Relaxed point defects in AgAlTeS (Cc)

Each is one defect in a periodic cell, named by the atoms that it adds and removes. Nearby atoms may have rearranged, and its site needn't be the most stable one. Unless it was free, the lattice is the bulk crystal's, which may come from another functional.

One interstitial Te atom (Ag12Al12S12Te13, charge -3, atomic moments summing to 0.5 μB), loosely relaxed in r2SCAN+rVV10:
49
Lattice="4.005 8.5352 -5.5543 -4.005 8.5352 5.5543 8.7496 -4.2676 5.5734" pbc="T T T"
Te 4.219 7.353 -4.426
Al 2.237 12.157 -3.071
Al 6.352 7.447 -2.953
Ag 2 7.293 -2.753
S 5.91 9.156 -1.652
Te 2.173 9.819 -1.603
Te 6.444 5.289 -1.51
S 2.114 5.201 -1.303
S 2.166 13.512 -1.177
Al 4.297 9.451 -0.151
Al 8.651 5.09 -0.105
Al 0.198 13.627 -0.098
Al 0.247 5.168 0.073
Ag 4.208 5.531 0.083
Te 8.714 7.303 1.155
S 4.223 7.727 1.342
S 0.233 3.305 1.379
S 8.578 3.414 1.401
Te 0.314 7.456 1.405
Te 4.513 11.547 1.398
S -0.054 11.943 1.403
Te 4.662 3.182 1.523
Al 7.063 11.757 2.42
Ag 2.083 11.439 2.627
Ag 6.389 7.186 2.668
Al 2.495 7.732 2.811
Al -1.823 11.948 2.843
Al 6.855 3.387 2.885
Ag 2.265 3.031 2.981
Ag -1.917 7.119 3.047
Te 7.124 0.994 3.845
Te 6.866 9.608 3.955
S 6.383 13.454 4.076
S 6.589 5.173 4.231
Te 2.655 5.585 4.183
S 2.379 9.496 4.238
Te -1.515 9.828 4.356
Ag 8.491 -2.92 5.362
Ag 4.596 9.905 5.505
Te 3.943 2.493 5.554
Ag 8.709 5.574 5.554
Ag 0.342 5.463 5.667
Al 0.638 9.543 5.693
Al 4.847 4.935 5.757
Ag 6.172 1.25 6.438
Te 4.883 7.503 6.783
S 0.297 7.688 6.988
S 4.976 4.446 8.004
Ag 2.482 6.967 8.175

One interstitial Ag atom (Ag13Al12S12Te12, charge +1), relaxed in r2SCAN+rVV10:
49
Lattice="4.005 8.5352 -5.5543 -4.005 8.5352 5.5543 8.7496 -4.2676 5.5734" pbc="T T T"
Te 4.343 7.417 -4.234
Al 6.53 7.619 -2.82
Al 2.328 11.861 -2.837
S 2.054 13.676 -1.492
S 2.132 5.165 -1.406
Te 6.601 5.42 -1.444
S 6.347 9.387 -1.407
Te 2.367 9.682 -1.432
Al 0.296 13.746 -0.053
Al 0.352 5.242 0.002
Al 8.779 5.192 -0.044
Ag 4.227 5.595 -0.011
Al 4.547 9.443 -0.036
Te 8.904 7.384 1.313
Te 4.636 11.661 1.332
Te 4.612 3.168 1.358
S 0.151 3.431 1.372
S 8.64 3.412 1.355
Te 0.419 7.438 1.37
S 4.397 7.691 1.405
S 0.169 11.973 1.356
Al 6.833 3.341 2.707
Ag 6.533 7.2 2.733
Al 6.85 11.788 2.71
Al -1.62 11.939 2.74
Ag 2.233 2.953 2.755
Ag 10.723 3.009 2.769
Al 2.586 7.66 2.767
Ag 2.26 11.546 2.764
Ag 7.526 -1.283 3.522
S 6.668 5.098 4.138
Te 2.645 5.402 4.122
Te 6.862 9.616 4.107
Te -1.658 9.728 4.086
S 6.597 13.556 4.132
Te 6.869 1.226 4.229
S 2.335 9.425 4.163
Ag 4.449 9.918 5.437
Ag 8.733 -2.973 5.547
Ag 4.41 1.25 5.536
Al 4.872 5.148 5.506
Ag 0.048 5.498 5.469
Al 0.512 9.514 5.519
Ag 8.736 5.579 5.553
Te 5 7.458 6.77
S 4.663 3.382 6.916
Ag 2.318 6.133 6.899
S 0.297 7.737 6.897
Ag 6.775 3.039 8.308

One interstitial Al atom (Ag12Al13S12Te12, charge +3), loosely relaxed in r2SCAN+rVV10:
49
Lattice="4.005 8.5352 -5.5543 -4.005 8.5352 5.5543 8.7496 -4.2676 5.5734" pbc="T T T"
Te 4.383 7.409 -4.221
Al 6.545 7.602 -2.769
Al 2.361 11.864 -2.771
Te 2.372 9.65 -1.454
S 2.142 5.182 -1.406
Te 6.676 5.395 -1.416
S 6.322 9.404 -1.417
S 2.132 13.651 -1.396
Ag 4.261 5.565 -0.065
Al 0.343 5.236 -0.022
Al 4.524 9.396 -0.024
Al 0.334 13.75 -0.042
Ag 0.252 1.314 0.115
Al 8.775 5.282 0.097
Te 4.603 3.142 1.343
Te 0.417 7.468 1.271
Te 4.556 11.64 1.284
S 8.652 3.438 1.392
S 0.126 3.456 1.365
S 4.386 7.634 1.39
S 0.215 11.985 1.376
Te 8.872 7.424 1.482
Ag 2.209 2.951 2.726
Ag 10.753 3.002 2.75
Al 6.808 3.36 2.726
Ag -1.828 7.131 2.735
Al 2.564 7.552 2.722
Al -1.564 12.029 2.717
Ag 6.438 -1.184 2.807
Ag 6.431 7.183 2.792
Ag 2.283 11.489 2.845
Al 6.622 11.684 2.768
Te -1.555 9.723 4.011
Te 6.91 1.185 4.142
Te 2.573 5.358 4.126
S 2.292 9.324 4.15
S 6.63 13.598 4.1
S 6.66 5.094 4.193
Te 6.813 9.57 4.213
Ag 4.49 0.933 5.282
Ag 4.321 10.144 5.298
Al 4.791 5.193 5.4
Ag 0.205 5.557 5.526
Ag 8.762 5.657 5.519
Al 0.65 9.426 5.68
Te 4.898 7.446 6.889
S 0.345 7.622 6.956
S 4.623 3.623 7.181
Al 4.702 5.424 8.608

One interstitial Al atom (Ag12Al13S12Te12, charge +2, atomic moments summing to 0.5 μB), relaxed in r2SCAN+rVV10:
49
Lattice="4.005 8.5352 -5.5543 -4.005 8.5352 5.5543 8.7496 -4.2676 5.5734" pbc="T T T"
Te 4.346 7.488 -4.369
Al 6.513 7.551 -2.892
Al 2.335 11.82 -2.786
Te 6.52 5.37 -1.473
S 6.283 9.332 -1.506
Te 2.331 9.575 -1.512
S 2.129 5.176 -1.408
S 2.127 13.62 -1.43
Al 4.495 9.324 -0.1
Al 0.307 13.78 -0.114
Al 8.64 5.199 0.037
Al 0.374 5.266 0.018
Ag 4.204 5.529 -0.025
Ag 0.06 9.932 0.004
Ag 0.664 1.515 0.211
Te 4.541 11.593 1.114
Te 0.451 7.482 1.33
S 0.194 12.052 1.345
Te 4.649 3.141 1.381
S 8.584 3.428 1.428
Te 8.854 7.335 1.45
S 4.393 7.613 1.372
S 0.167 3.552 1.475
Ag 2.275 2.935 2.735
Ag 10.762 2.928 2.656
Ag -1.886 7.111 2.7
Ag 2.313 11.452 2.745
Al 6.559 11.681 2.662
Ag 6.405 -1.084 2.815
Al 6.792 3.389 2.82
Ag 6.416 7.116 2.79
Al 2.618 7.577 2.774
Al -1.548 11.979 2.754
S 6.197 13.571 3.901
Te -1.299 9.677 3.957
Te 6.829 9.566 4.096
Te 2.647 5.362 4.154
S 2.499 9.365 4.175
Te 6.901 1.227 4.253
S 6.654 5.116 4.295
Ag 4.436 0.705 5.158
Ag 0.22 5.605 5.461
Ag 4.524 9.96 5.521
Al 4.803 5.267 5.559
Al 0.742 9.476 5.588
S 0.359 7.665 6.895
Te 4.901 7.502 6.976
S 4.618 3.821 7.396
Al 4.428 5.589 9.014

S in place of one Ag atom (Ag11Al12S13Te12, charge +1), relaxed in r2SCAN+rVV10:
48
Lattice="4.005 8.5352 -5.5543 -4.005 8.5352 5.5543 8.7496 -4.2676 5.5734" pbc="T T T"
Te 4.46 7.42 -4.411
Al 6.51 7.514 -2.809
Al 2.346 11.788 -2.778
Te 2.414 9.567 -1.489
S 2.161 5.235 -1.404
Te 6.617 5.353 -1.387
S 6.363 9.27 -1.354
S 2.137 13.584 -1.418
S 0.167 2.199 -0.094
Al 8.852 5.098 -0.051
Al 0.345 5.39 -0.067
Ag 4.244 5.589 -0.002
Al 4.552 9.396 0.006
Al 0.312 13.653 -0.003
Te 8.998 7.339 1.292
Te 4.6 11.61 1.329
Te 4.646 3.162 1.381
S 8.633 3.348 1.38
S 0.436 3.604 1.447
S 0.1 11.89 1.434
Te 0.325 7.522 1.454
S 4.37 7.652 1.452
Ag 10.861 2.958 2.563
Ag 6.588 7.193 2.726
Al 6.788 11.776 2.741
Ag 6.488 -1.409 2.84
Al 6.857 3.32 2.788
Al 2.568 7.612 2.824
Ag 2.251 11.515 2.781
Al -1.742 11.981 2.755
Ag 2.486 2.935 3.052
Te 6.889 1.105 4.148
Te 6.877 9.572 4.126
S 6.617 13.511 4.137
S 6.642 5.101 4.178
Te 2.617 5.431 4.226
S 2.266 9.4 4.206
Te -1.787 9.765 4.324
Ag 4.478 1.262 5.536
Ag 8.788 5.6 5.482
Ag 4.463 9.777 5.501
Al 4.848 5.167 5.573
Ag 0.181 5.534 5.571
Al 0.588 9.436 5.72
Te 4.845 7.382 6.943
S 4.63 3.369 6.953
S 0.381 7.622 7.014
Ag 6.688 2.989 8.405

S in place of one Al atom (Ag12Al11S13Te12, charge +1), loosely relaxed in r2SCAN+rVV10:
48
Lattice="4.005 8.5352 -5.5543 -4.005 8.5352 5.5543 8.7496 -4.2676 5.5734" pbc="T T T"
Te 4.404 7.481 -4.081
S 2.357 11.755 -2.76
Al 6.637 7.692 -2.749
S 2.175 5.139 -1.44
Te 2.248 9.661 -1.362
Te 6.694 5.519 -1.304
S 6.413 9.473 -1.344
S 2.059 13.859 -1.24
Al 0.385 5.109 -0.048
Al 8.891 5.066 0.009
Ag 4.232 5.542 -0.02
Al 4.6 9.531 0.012
Al 0.281 13.815 0.084
S 0.334 3.219 1.167
Te 0.418 7.34 1.336
S 4.374 7.708 1.349
Te 4.656 3.149 1.369
S 8.625 3.318 1.407
Te 4.607 11.731 1.352
S 0.158 11.96 1.395
Te 8.939 7.293 1.458
Ag 2.255 3.055 2.736
Al 6.823 11.84 2.736
Ag 6.53 -1.288 2.79
Ag 10.725 2.998 2.761
Al 6.818 3.299 2.803
Ag 6.44 7.267 2.799
Al 2.588 7.639 2.774
Ag 2.25 11.649 2.824
Al -1.655 11.867 2.752
S 2.382 9.444 4.135
Te -1.549 9.656 4.098
S 6.625 13.622 4.136
Te 6.9 1.103 4.193
S 6.609 5.115 4.163
Te 2.608 5.44 4.163
Te 6.88 9.669 4.161
Ag 8.764 -3.129 5.396
Ag 0.187 5.663 5.537
Al 0.604 9.483 5.546
Ag 4.473 9.743 5.519
Ag 4.52 1.186 5.619
Al 4.801 5.175 5.551
Ag 8.615 5.503 5.67
S 4.634 3.38 6.935
Te 4.9 7.37 6.932
S 0.419 7.728 6.978
Ag 6.746 2.996 8.333

Te in place of one Ag atom (Ag11Al12S12Te13, charge +3), relaxed in r2SCAN+rVV10:
48
Lattice="4.005 8.5352 -5.5543 -4.005 8.5352 5.5543 8.7496 -4.2676 5.5734" pbc="T T T"
Te 4.482 7.115 -4.052
Al 2.269 11.992 -2.796
Al 6.725 7.554 -2.66
Te 2.472 9.71 -1.561
S 2.1 5.167 -1.409
Te 6.66 5.348 -1.345
S 6.415 9.384 -1.35
S 2.127 13.695 -1.336
Al 0.262 5.483 -0.113
Al 0.257 13.568 -0.11
Al 8.892 5.154 -0.021
Ag 4.206 5.624 -0.047
Al 4.577 9.473 -0.009
Te 0.612 1.307 0.696
Te 4.601 3.178 1.321
Te 8.885 7.41 1.33
S 8.635 3.394 1.382
Te 0.329 7.632 1.355
S 4.352 7.685 1.379
Te 4.58 11.676 1.364
S 0.129 3.937 1.533
S 0.104 11.931 1.459
Ag 2.179 2.882 2.626
Al 6.812 3.37 2.735
Ag 6.481 7.227 2.712
Al 2.55 7.586 2.746
Al -1.791 11.95 2.717
Ag 10.708 3.008 2.753
Ag 2.244 11.481 2.836
Al 6.786 11.863 2.759
Ag 6.516 -1.419 2.896
Te 6.84 1.134 4.056
S 6.663 5.14 4.145
Te 2.626 5.29 4.065
Te -1.587 9.585 4.114
Te 6.815 9.615 4.125
S 2.386 9.343 4.2
S 6.706 13.558 4.231
Ag 8.831 5.683 5.429
Ag 4.525 1.281 5.535
Al 4.846 5.128 5.498
Ag 0.299 5.534 5.55
Al 0.661 9.424 5.639
Ag 4.48 9.792 5.609
S 4.593 3.387 6.933
Te 4.796 7.335 6.896
S 0.432 7.627 6.976
Ag 6.678 2.861 8.23

Te in place of one Ag atom (Ag11Al12S12Te13, charge +1), loosely relaxed in r2SCAN+rVV10:
48
Lattice="4.005 8.5352 -5.5543 -4.005 8.5352 5.5543 8.7496 -4.2676 5.5734" pbc="T T T"
Te 4.422 7.344 -4.322
Al 6.505 7.504 -2.794
Al 2.438 11.852 -2.686
Te 2.404 9.586 -1.467
S 2.129 5.183 -1.358
Te 6.618 5.358 -1.355
S 6.356 9.241 -1.329
S 2.106 13.619 -1.338
Al 8.854 5.087 -0.054
Al 0.318 5.326 0.003
Ag 4.22 5.581 0.011
Al 4.533 9.368 0.015
Al 0.296 13.616 0.053
Te 9.152 7.35 1.247
Te 4.623 11.585 1.332
Te 4.65 3.153 1.37
S 8.675 3.333 1.35
Te 0.34 7.544 1.406
S 4.383 7.637 1.468
S 0.106 11.859 1.478
S 0.431 3.751 1.71
Ag 6.678 7.241 2.645
Ag 6.473 -1.242 2.71
Ag 10.83 2.931 2.661
Al 6.875 3.358 2.738
Al 6.861 11.737 2.66
Ag -2.002 7.219 2.831
Al 2.551 7.602 2.81
Ag 2.277 11.514 2.808
Al -1.744 11.937 2.791
Ag 2.574 2.911 3.122
S 6.531 13.561 3.963
Te 6.902 1.175 4.12
S 6.665 5.151 4.11
Te 6.907 9.576 4.104
S 2.254 9.384 4.203
Te 2.638 5.441 4.252
Te -1.813 9.697 4.27
Ag 4.465 9.781 5.435
Te 8.493 -2.184 5.504
Ag 4.486 1.266 5.482
Al 4.89 5.187 5.539
Ag 8.767 5.615 5.487
Ag 0.195 5.509 5.583
Al 0.525 9.44 5.668
S 4.701 3.366 6.907
Te 4.878 7.403 6.904
S 0.327 7.63 6.976

Te in place of one Ag atom (Ag11Al12S12Te13, charge +4, atomic moments summing to 0.7 μB), loosely relaxed in r2SCAN+rVV10:
48
Lattice="4.005 8.5352 -5.5543 -4.005 8.5352 5.5543 8.7496 -4.2676 5.5734" pbc="T T T"
Te 4.476 7.171 -4.064
Al 2.281 11.998 -2.793
Al 6.716 7.559 -2.658
Te 2.457 9.71 -1.575
S 2.11 5.171 -1.411
Te 6.664 5.329 -1.355
S 6.404 9.384 -1.341
S 2.131 13.701 -1.334
Al 0.281 5.483 -0.116
Ag 4.219 5.629 -0.052
Al 0.278 13.594 -0.084
Al 8.894 5.135 -0.018
Al 4.558 9.467 -0.008
Te 0.599 1.323 0.667
Te 4.592 3.177 1.317
Te 8.874 7.425 1.319
S 8.631 3.378 1.381
Te 0.327 7.635 1.352
S 4.357 7.68 1.388
Te 4.563 11.694 1.373
S 0.143 3.937 1.533
S 0.098 11.94 1.462
Ag 2.165 2.866 2.609
Ag 10.708 3.005 2.743
Al 6.803 3.367 2.73
Ag 6.489 7.232 2.721
Al 2.543 7.572 2.747
Al -1.785 11.94 2.733
Ag 2.224 11.46 2.839
Al 6.793 11.875 2.75
Ag 6.519 -1.407 2.887
Te 6.842 1.121 4.068
S 6.672 5.135 4.141
Te 2.623 5.259 4.066
Te -1.608 9.579 4.137
Te 6.831 9.608 4.117
S 2.391 9.328 4.206
S 6.713 13.567 4.227
Ag 8.83 5.686 5.442
Ag 4.52 1.294 5.529
Al 4.85 5.115 5.488
Ag 0.299 5.543 5.551
Al 0.655 9.418 5.637
Ag 4.496 9.779 5.603
S 4.612 3.384 6.936
Te 4.798 7.338 6.892
S 0.429 7.626 6.983
Ag 6.684 2.876 8.253

Te in place of one Ag atom (Ag11Al12S12Te13, charge +2, atomic moments summing to 0.7 μB), relaxed in r2SCAN+rVV10:
48
Lattice="4.005 8.5352 -5.5543 -4.005 8.5352 5.5543 8.7496 -4.2676 5.5734" pbc="T T T"
Te 4.477 7.118 -4.06
Al 2.274 11.997 -2.814
Al 6.709 7.548 -2.661
Te 2.466 9.718 -1.567
S 2.096 5.167 -1.394
Te 6.667 5.342 -1.352
S 6.419 9.367 -1.337
S 2.12 13.684 -1.33
Al 0.246 5.473 -0.112
Ag 4.223 5.611 -0.066
Al 0.241 13.574 -0.111
Al 8.896 5.147 -0.017
Al 4.572 9.466 -0.017
Te 0.62 1.329 0.714
Te 4.615 3.178 1.31
Te 8.895 7.387 1.33
S 8.627 3.385 1.386
Te 0.319 7.622 1.363
S 4.343 7.678 1.366
Te 4.588 11.656 1.359
S 0.091 11.941 1.468
S 0.157 3.961 1.563
Ag 2.246 2.886 2.67
Ag 10.708 3.002 2.747
Al 6.815 3.364 2.748
Ag 6.475 7.21 2.702
Al 2.548 7.593 2.743
Al -1.801 11.95 2.731
Ag 2.245 11.479 2.814
Al 6.782 11.855 2.756
Ag 6.502 -1.419 2.866
Te 6.833 1.131 4.059
Te 2.641 5.33 4.084
Te -1.592 9.58 4.111
Te 6.83 9.614 4.097
S 6.659 5.135 4.154
S 2.382 9.348 4.192
S 6.691 13.558 4.21
Ag 8.832 5.685 5.449
Al 4.849 5.159 5.515
Ag 4.527 1.279 5.564
Ag 0.298 5.532 5.555
Al 0.652 9.425 5.626
Ag 4.497 9.806 5.57
S 4.588 3.4 6.927
Te 4.806 7.362 6.905
S 0.416 7.635 6.976
Ag 6.656 2.841 8.228

Te in place of one Al atom (Ag12Al11S12Te13, charge +3), relaxed in r2SCAN+rVV10:
48
Lattice="4.005 8.5352 -5.5543 -4.005 8.5352 5.5543 8.7496 -4.2676 5.5734" pbc="T T T"
Te 4.413 7.505 -4.084
Al 6.653 7.689 -2.73
Te 2.526 11.887 -2.734
S 2.199 5.16 -1.491
Te 6.709 5.516 -1.288
S 6.329 9.466 -1.347
S 2.044 13.973 -1.243
Te 2.179 9.508 -1.107
Al 0.397 5.193 -0.157
Al 8.914 5.05 -0.006
Ag 4.232 5.535 -0.037
Al 4.586 9.438 0.111
Al 0.22 13.824 0.108
S 0.452 3.245 1.028
Te 0.488 7.477 1.191
Te 4.641 3.13 1.33
S 8.636 3.322 1.406
Te 8.846 7.323 1.356
S 4.423 7.614 1.429
Te 4.567 11.69 1.412
S 0.208 12.009 1.468
Al 6.818 11.846 2.749
Al -1.668 11.879 2.73
Ag 6.55 -1.303 2.809
Ag 2.295 3.025 2.75
Ag 10.728 3.056 2.768
Al 6.803 3.277 2.757
Al 2.603 7.598 2.788
Ag 6.484 7.23 2.868
Ag 2.271 11.61 2.971
S 6.548 5.064 4.148
Te 2.53 5.395 4.149
Te -1.517 9.601 4.055
Te 6.864 1.094 4.185
S 2.383 9.383 4.17
Te 6.869 9.659 4.162
S 6.671 13.619 4.155
Ag 8.867 -3.144 5.371
Al 4.742 5.161 5.528
Ag 4.485 9.756 5.53
Ag 4.442 1.242 5.568
Ag 0.182 5.562 5.61
Ag 8.404 5.78 5.611
Al 0.623 9.429 5.59
S 4.611 3.38 6.925
Te 4.887 7.371 6.911
S 0.426 7.675 7
Ag 6.812 3.034 8.162

Te in place of one Al atom (Ag12Al11S12Te13, charge +1), loosely relaxed in r2SCAN+rVV10:
48
Lattice="4.005 8.5352 -5.5543 -4.005 8.5352 5.5543 8.7496 -4.2676 5.5734" pbc="T T T"
Te 4.358 7.546 -4.05
Al 6.606 7.687 -2.753
Te 2.634 12.047 -2.787
S 2.212 5.194 -1.519
S 6.351 9.462 -1.352
Te 6.67 5.492 -1.35
Te 2.213 9.667 -1.181
S 2.032 13.981 -1.079
Al 0.445 5.116 -0.143
Al 8.86 5.088 -0.013
Ag 4.231 5.528 -0.027
Al 4.573 9.46 0.057
Al 0.198 13.867 0.173
S 0.497 3.145 0.942
Te 0.428 7.275 1.342
Te 4.666 3.145 1.36
S 8.629 3.34 1.395
Te 8.867 7.329 1.379
S 4.397 7.645 1.404
Te 4.595 11.682 1.375
S 0.15 11.975 1.411
Ag 2.272 3.025 2.746
Al 6.807 11.828 2.742
Al -1.664 11.88 2.744
Ag 6.529 -1.267 2.793
Ag 10.695 3.142 2.82
Al 6.828 3.299 2.788
Ag 6.468 7.231 2.838
Al 2.595 7.598 2.793
Ag 2.232 11.585 2.834
Te -1.484 9.644 4.023
S 6.593 13.626 4.105
Te 6.906 1.116 4.193
S 6.594 5.087 4.182
Te 2.586 5.395 4.171
S 2.396 9.402 4.152
Te 6.875 9.662 4.166
Ag 8.799 -3.252 5.215
Al 0.607 9.476 5.55
Ag 4.481 9.756 5.533
Ag 4.475 1.218 5.557
Al 4.786 5.16 5.559
Ag 0.242 5.63 5.632
Ag 8.516 5.482 5.768
S 4.614 3.362 6.932
Te 4.89 7.364 6.929
S 0.406 7.746 7.004
Ag 6.72 2.967 8.283

Te in place of one Al atom (Ag12Al11S12Te13, charge +2, atomic moments summing to 0.7 μB), relaxed in r2SCAN+rVV10:
48
Lattice="4.005 8.5352 -5.5543 -4.005 8.5352 5.5543 8.7496 -4.2676 5.5734" pbc="T T T"
Te 4.394 7.503 -4.061
Te 2.613 12.002 -2.764
Al 6.644 7.689 -2.725
S 2.21 5.183 -1.517
S 6.354 9.481 -1.358
Te 6.686 5.516 -1.293
Te 2.243 9.621 -1.211
S 2.016 13.976 -1.137
Al 0.415 5.155 -0.171
Al 8.89 5.087 0.004
Ag 4.219 5.528 -0.018
Al 4.595 9.466 0.075
Al 0.186 13.81 0.15
S 0.476 3.17 0.92
Te 0.441 7.353 1.283
Te 4.642 3.14 1.359
S 8.618 3.339 1.399
Te 8.88 7.341 1.392
S 4.398 7.644 1.402
Te 4.582 11.691 1.395
S 0.173 11.955 1.445
Ag 2.238 3.039 2.731
Al 6.811 11.836 2.745
Al -1.679 11.877 2.734
Ag 6.532 -1.284 2.809
Ag 10.698 3.093 2.77
Al 6.807 3.301 2.782
Ag 6.46 7.238 2.844
Al 2.595 7.601 2.789
Ag 2.257 11.62 2.904
Te -1.5 9.617 4.066
S 6.626 13.622 4.133
Te 6.88 1.113 4.183
S 6.577 5.092 4.168
Te 2.565 5.397 4.159
S 2.381 9.401 4.157
Te 6.861 9.662 4.167
Ag 8.828 -3.246 5.293
Al 4.77 5.159 5.547
Ag 4.475 9.759 5.539
Ag 4.464 1.23 5.57
Ag 0.215 5.595 5.609
Al 0.636 9.453 5.593
Ag 8.521 5.577 5.67
S 4.616 3.371 6.936
Te 4.883 7.361 6.925
S 0.417 7.7 7.004
Ag 6.767 3 8.237

Ag in place of one S atom (Ag13Al12S11Te12, charge +1), relaxed in r2SCAN+rVV10:
48
Lattice="4.005 8.5352 -5.5543 -4.005 8.5352 5.5543 8.7496 -4.2676 5.5734" pbc="T T T"
Te 4.377 7.326 -4.136
Al 6.593 7.564 -2.783
Al 2.401 11.913 -2.838
S 2.09 5.207 -1.41
Te 6.623 5.385 -1.393
Te 2.361 9.723 -1.388
S 2.116 13.709 -1.444
S 6.337 9.298 -1.336
Ag 4.191 5.608 -0.072
Al 0.32 13.697 -0.058
Al 0.304 5.166 0.007
Al 8.812 5.208 0.009
Al 4.527 9.45 0.036
Te 4.701 3.185 1.303
Te 4.614 11.674 1.349
Ag 0.564 3.025 1.4
S 8.647 3.414 1.387
Te 0.355 7.377 1.388
Te 8.938 7.423 1.359
S 4.381 7.657 1.413
S 0.134 11.942 1.38
Al 6.803 11.879 2.737
Al -1.687 11.973 2.733
Ag 6.492 -1.209 2.76
Ag 10.718 3.093 2.811
Al 6.86 3.363 2.784
Ag 6.522 7.275 2.774
Ag -2.037 7.386 2.829
Al 2.564 7.609 2.761
Ag 2.24 11.516 2.774
Ag 2.809 2.927 3.215
Te 6.871 9.694 4.14
S 6.551 13.695 4.094
Te 6.861 1.157 4.178
S 6.622 5.148 4.168
Te 2.58 5.448 4.212
S 2.362 9.388 4.162
Te -1.61 9.809 4.204
Ag 8.702 -3.423 5.276
Ag 4.451 1.32 5.542
Ag 4.472 9.838 5.527
Al 4.825 5.221 5.559
Ag 8.694 5.522 5.604
Ag 0.143 5.556 5.56
Al 0.595 9.463 5.572
Te 4.878 7.43 6.925
S 0.368 7.68 6.945
S 4.633 3.433 6.952

Ag in place of one S atom (Ag13Al12S11Te12, charge -1), relaxed in r2SCAN+rVV10:
48
Lattice="4.005 8.5352 -5.5543 -4.005 8.5352 5.5543 8.7496 -4.2676 5.5734" pbc="T T T"
Te 4.428 7.682 -4.365
Al 6.511 7.599 -2.82
Al 2.605 11.76 -2.411
S 2.271 5.33 -1.843
Te 6.646 5.401 -1.435
S 6.391 9.192 -1.191
S 2.035 13.682 -1.24
Te 2.239 9.541 -1.059
Al 0.458 4.838 -0.576
Ag 4.159 5.568 -0.151
Al 8.843 5.291 0.012
Al 4.536 9.33 0.114
Al 0.27 13.837 0.112
Te 4.484 3.163 1.273
S 8.538 3.453 1.324
Te 0.396 6.923 1.302
S 0.196 11.896 1.298
Te 4.659 11.6 1.4
S 4.4 7.533 1.492
Te 9.103 7.355 1.553
Ag 0.454 3.822 1.707
Ag 10.782 3.348 2.556
Al 6.706 3.411 2.673
Al 2.503 7.484 2.74
Al -1.582 11.882 2.656
Ag 6.551 -1.265 2.822
Ag 6.611 7.293 2.78
Ag 2.251 11.488 2.794
Al 6.83 11.887 2.821
Ag 2.548 2.827 3.222
Te 6.823 1.241 4.034
Te -1.602 9.622 3.981
S 2.311 9.3 4.128
S 6.569 5.132 4.165
Te 6.854 9.697 4.21
S 6.677 13.671 4.222
Te 2.565 5.379 4.275
Ag 8.809 -1.997 5.095
Al 0.503 9.422 5.507
Ag 4.403 9.837 5.503
Al 4.799 5.165 5.581
Ag 0.123 5.543 5.642
Ag 4.576 1.15 5.676
Ag 8.515 5.218 5.823
Te 4.915 7.398 6.889
S 4.619 3.38 6.973
S 0.376 7.702 6.99
Ag 6.762 2.862 8.291

Ag in place of one S atom (Ag13Al12S11Te12, charge -3), loosely relaxed in r2SCAN+rVV10:
48
Lattice="4.005 8.5352 -5.5543 -4.005 8.5352 5.5543 8.7496 -4.2676 5.5734" pbc="T T T"
Te 4.352 7.656 -4.442
Al 6.436 8.105 -2.903
Al 2.635 11.797 -2.395
S 2.236 5.352 -1.819
Te 6.605 5.654 -1.532
S 1.972 13.669 -1.167
Te 2.325 9.57 -1.014
S 6.576 9.193 -0.79
Al 0.497 4.561 -0.547
Al 8.78 5.335 -0.081
Ag 4.199 5.516 -0.138
Al 0.152 13.833 0.11
Al 4.607 9.358 0.248
Ag 1.047 2.22 0.252
Ag -0.19 9.589 0.282
S 8.613 3.5 1.286
Te 0.405 7.01 1.282
S 0.122 11.928 1.333
Te 4.531 3.228 1.435
Te 4.553 11.675 1.454
Te 9.127 7.286 1.614
S 4.327 7.541 1.572
Ag 0.516 4.225 1.964
Ag 10.809 3.403 2.593
Al 6.811 3.418 2.662
Ag 6.588 7.215 2.719
Al -1.678 11.903 2.681
Ag 6.455 -1.233 2.757
Ag 2.001 2.109 2.765
Al 2.441 7.539 2.845
Al 6.746 11.979 2.821
Ag 2.172 11.657 2.928
Te -1.51 9.558 3.816
Te 6.921 1.226 4.05
Te 6.821 9.7 4.08
S 6.625 5.108 4.209
Te 2.566 5.286 4.15
S 2.292 9.395 4.176
S 6.641 13.744 4.197
Al 4.778 5.211 5.524
Ag 4.43 9.908 5.464
Ag 0.176 5.587 5.59
Al 0.445 9.557 5.556
Ag 4.896 1.211 5.933
Te 4.852 7.45 6.838
S 0.317 7.754 6.927
S 4.57 3.497 7.001
Ag 6.689 2.623 8.147

Ag in place of one S atom (Ag13Al12S11Te12, charge -2, atomic moments summing to 0.4 μB), relaxed in r2SCAN+rVV10:
48
Lattice="4.005 8.5352 -5.5543 -4.005 8.5352 5.5543 8.7496 -4.2676 5.5734" pbc="T T T"
Te 4.433 7.795 -4.351
Al 6.515 7.695 -2.77
Al 2.611 11.832 -2.424
S 2.283 5.387 -1.824
Te 6.602 5.428 -1.421
S 1.991 13.726 -1.18
Te 2.278 9.59 -1.053
S 6.52 9.16 -1.008
Al 0.536 4.788 -0.497
Ag 4.145 5.47 -0.052
Al 8.834 5.282 -0.029
Ag 0.861 2.36 0.148
Al 4.575 9.336 0.14
Al 0.215 13.931 0.148
S 8.577 3.468 1.328
Te 0.387 7.093 1.282
S 0.149 11.989 1.337
Te 4.619 11.645 1.368
Te 4.448 3.134 1.456
S 4.358 7.554 1.52
Te 9.091 7.304 1.585
Ag 0.521 4.325 2.001
Ag 10.797 3.402 2.563
Ag 1.915 2.136 2.684
Al 6.751 3.39 2.689
Al -1.642 11.927 2.692
Ag 6.486 -1.263 2.801
Ag 6.577 7.265 2.777
Al 2.483 7.555 2.812
Ag 2.234 11.537 2.788
Al 6.758 11.948 2.824
Te -1.531 9.599 3.883
Te 6.916 1.205 4.063
Te 2.582 5.324 4.135
S 6.592 5.114 4.196
S 2.332 9.385 4.173
Te 6.849 9.723 4.166
S 6.665 13.71 4.214
Al 4.771 5.201 5.538
Al 0.497 9.495 5.537
Ag 4.444 9.853 5.521
Ag 0.199 5.594 5.56
Ag 8.533 5.422 5.799
Ag 4.82 1.186 5.854
Te 4.874 7.417 6.883
S 4.554 3.45 6.972
S 0.343 7.721 6.971
Ag 6.677 2.749 8.204
